Relaxed structures: P63/mmc Tm(10-11) on F-43m ScPtSb(110)

5 cells of Tm(10-11) on 4 of ScPtSb(110), with [4-51-3] along [1-1-1]; the film is strained by +1.1% and +0.7% in the plane and −0.7% along its normal. The learned potential PET-MAD placed the film on the substrate, for up to three pairs of terminations. DFT then relaxed up to 6 Å on each side of the interface, with the rest of the substrate held and the rest of the film rigid, and the same atoms of each slab alone.

The interface (Pt40Sb40Sc40Tm50), relaxed in r2SCAN+rVV10:
170
Lattice="8.9639 6.3384 0 -8.9639 6.3384 0 0 0 48" pbc="T T F"
Sb -6.72 6.236 6.924
Sb -2.238 6.236 6.924
Sb 2.244 6.236 6.924
Sb 6.725 6.236 6.924
Sc -2.238 3.084 7.203
Sc 2.244 3.084 7.203
Sc -2.238 9.422 7.203
Sc 2.244 9.422 7.203
Pt 0.001 1.497 7.286
Pt -4.481 7.836 7.286
Pt 0.001 7.836 7.286
Pt 4.483 7.836 7.286
Sc -4.481 6.318 9.336
Sc 0.001 6.318 9.336
Sc 4.483 6.318 9.336
Sc 0.001 12.657 9.336
Sb -4.482 3.183 9.355
Sb 0 3.183 9.355
Sb 4.482 3.183 9.355
Pt -2.244 4.739 9.353
Pt 2.238 4.739 9.353
Sb 0 9.521 9.355
Pt -2.244 11.078 9.353
Pt 2.238 11.078 9.353
Pt 0 1.585 11.588
Sc -2.241 3.169 11.588
Sc 2.241 3.169 11.588
Sb -6.723 6.338 11.588
Sb -2.241 6.338 11.588
Sb 2.241 6.338 11.588
Sb 6.723 6.338 11.588
Pt -4.482 7.923 11.588
Pt 0 7.923 11.588
Pt 4.482 7.923 11.588
Sc -2.241 9.508 11.588
Sc 2.241 9.508 11.588
Sc 0 0 13.829
Sb -4.482 3.169 13.829
Sb 0 3.169 13.829
Sb 4.482 3.169 13.829
Pt -6.723 4.754 13.829
Pt -2.241 4.754 13.829
Pt 2.241 4.754 13.829
Pt 6.723 4.754 13.829
Sc -4.482 6.338 13.829
Sc 0 6.338 13.829
Sc 4.482 6.338 13.829
Sb 0 9.508 13.829
Pt 0 1.585 16.07
Sc -2.241 3.169 16.07
Sc 2.241 3.169 16.07
Sb -6.723 6.338 16.07
Sb -2.241 6.338 16.07
Sb 2.241 6.338 16.07
Sb 6.723 6.338 16.07
Pt -4.482 7.923 16.07
Pt 0 7.923 16.07
Pt 4.482 7.923 16.07
Sc -2.241 9.508 16.07
Sc 2.241 9.508 16.07
Sc 0 0 18.311
Sb -4.482 3.169 18.311
Sb 0 3.169 18.311
Sb 4.482 3.169 18.311
Pt -6.723 4.754 18.311
Pt -2.241 4.754 18.311
Pt 2.241 4.754 18.311
Pt 6.723 4.754 18.311
Sc -4.482 6.338 18.311
Sc 0 6.338 18.311
Sc 4.482 6.338 18.311
Sb 0 9.508 18.311
Pt 0 1.585 20.552
Sc -2.241 3.169 20.552
Sc 2.241 3.169 20.552
Sb -6.723 6.338 20.552
Sb -2.241 6.338 20.552
Sb 2.241 6.338 20.552
Sb 6.723 6.338 20.552
Pt -4.482 7.923 20.552
Pt 0 7.923 20.552
Pt 4.482 7.923 20.552
Sc -2.241 9.508 20.552
Sc 2.241 9.508 20.552
Sb -4.482 3.175 22.79
Sb 0.007 3.181 22.782
Sb 4.482 3.175 22.792
Pt -2.24 4.737 22.782
Pt 2.251 4.751 22.804
Pt 6.713 4.751 22.804
Sc -4.482 6.329 22.775
Sc 0.005 6.332 22.778
Sc 4.482 6.353 22.806
Sb -0.007 9.52 22.782
Pt 2.24 11.076 22.783
Sc -0.005 12.671 22.779
Pt 0.015 1.576 24.955
Sb -6.714 6.317 25
Sb -2.25 6.318 24.999
Pt -4.482 7.896 24.978
Pt -0.015 7.913 24.955
Pt 4.482 7.949 25.02
Sc -2.236 3.17 25.056
Sc 2.251 3.194 25.077
Sb 2.252 6.324 25.062
Sb 6.712 6.324 25.063
Sc -2.252 9.533 25.077
Sc 2.236 9.509 25.056
Sc -0.032 6.258 27.147
Sc 0.032 12.595 27.146
Sc -4.482 6.215 27.232
Sb 0.061 3.084 27.279
Pt -2.181 4.798 27.341
Sc 4.481 6.396 27.265
Sb -4.482 9.419 27.27
Sb -0.062 9.422 27.276
Pt 2.181 11.133 27.343
Pt 2.293 4.833 27.516
Pt 6.671 4.833 27.522
Sb 4.482 9.422 27.47
Tm 2.375 1.781 29.288
Tm -2.372 8.118 29.288
Tm -1.485 1.627 29.435
Tm 1.5 7.972 29.426
Tm 0.882 4.741 29.994
Tm 4.492 4.754 29.96
Tm -0.862 11.075 29.993
Tm -6.26 4.813 30.059
Tm -2.685 4.811 30.06
Tm 4.49 8.27 30.272
Tm -4.473 6.77 32.09
Tm -8.121 6.72 32.169
Tm -0.829 6.723 32.167
Tm 2.683 6.597 32.37
Tm 6.297 6.596 32.373
Tm -0.939 3.245 32.579
Tm 2.679 3.217 32.596
Tm -2.661 9.556 32.598
Tm 0.957 9.582 32.578
Tm -4.473 3.416 32.862
Tm -6.266 5.186 34.853
Tm -2.68 5.186 34.853
Tm 0.905 5.186 34.853
Tm 4.491 5.186 34.853
Tm -0.887 11.524 34.853
Tm 0.905 1.765 35.297
Tm -4.473 8.103 35.297
Tm -0.887 8.103 35.297
Tm 2.698 8.103 35.297
Tm 6.284 8.103 35.297
Tm -4.47 3.663 37.665
Tm -0.884 3.663 37.665
Tm 2.702 3.663 37.665
Tm -2.677 10.001 37.665
Tm 0.909 10.001 37.665
Tm -6.263 6.595 38.143
Tm -2.678 6.595 38.143
Tm 0.908 6.595 38.143
Tm 4.493 6.595 38.143
Tm 8.079 6.595 38.143
Tm -2.675 2.183 40.339
Tm 0.91 2.183 40.339
Tm -4.468 8.521 40.339
Tm -0.883 8.521 40.339
Tm 2.703 8.521 40.339
Tm -4.472 5.118 40.784
Tm -0.886 5.118 40.784
Tm 2.7 5.118 40.784
Tm 6.285 5.118 40.784
Tm 0.907 11.457 40.784

The strained slab of P63/mmc Tm(10-11) alone (Tm50), relaxed in r2SCAN+rVV10:
50
Lattice="8.9639 6.3384 0 -8.9639 6.3384 0 0 0 25.6" pbc="T T F"
Tm -0.892 1.896 7.395
Tm -6.27 8.235 7.396
Tm -2.685 8.234 7.395
Tm 0.9 8.234 7.395
Tm 4.486 8.235 7.396
Tm -6.27 4.769 7.808
Tm -2.685 4.769 7.809
Tm 0.901 4.769 7.809
Tm 4.486 4.769 7.808
Tm -0.892 11.107 7.809
Tm -8.063 6.699 9.901
Tm -4.478 6.699 9.901
Tm -0.892 6.699 9.901
Tm 2.694 6.699 9.9
Tm 6.279 6.699 9.901
Tm -4.478 3.298 10.366
Tm -0.892 3.298 10.365
Tm 2.694 3.298 10.366
Tm -2.685 9.636 10.365
Tm 0.901 9.636 10.365
Tm -6.27 5.21 12.581
Tm -2.684 5.21 12.581
Tm 0.901 5.21 12.581
Tm 4.487 5.21 12.581
Tm -0.892 11.549 12.581
Tm 0.901 1.789 13.024
Tm -4.477 8.128 13.024
Tm -0.892 8.128 13.024
Tm 2.694 8.128 13.024
Tm 6.279 8.128 13.024
Tm -4.474 3.687 15.393
Tm -0.888 3.687 15.393
Tm 2.697 3.687 15.393
Tm -2.681 10.025 15.393
Tm 0.905 10.025 15.393
Tm -6.268 6.619 15.871
Tm -2.682 6.619 15.871
Tm 0.903 6.619 15.871
Tm 4.489 6.619 15.871
Tm 8.074 6.619 15.871
Tm -2.68 2.207 18.067
Tm 0.906 2.207 18.067
Tm -4.473 8.546 18.067
Tm -0.887 8.546 18.067
Tm 2.698 8.546 18.067
Tm -4.476 5.143 18.511
Tm -0.891 5.143 18.511
Tm 2.695 5.143 18.511
Tm 6.281 5.143 18.511
Tm 0.902 11.481 18.511
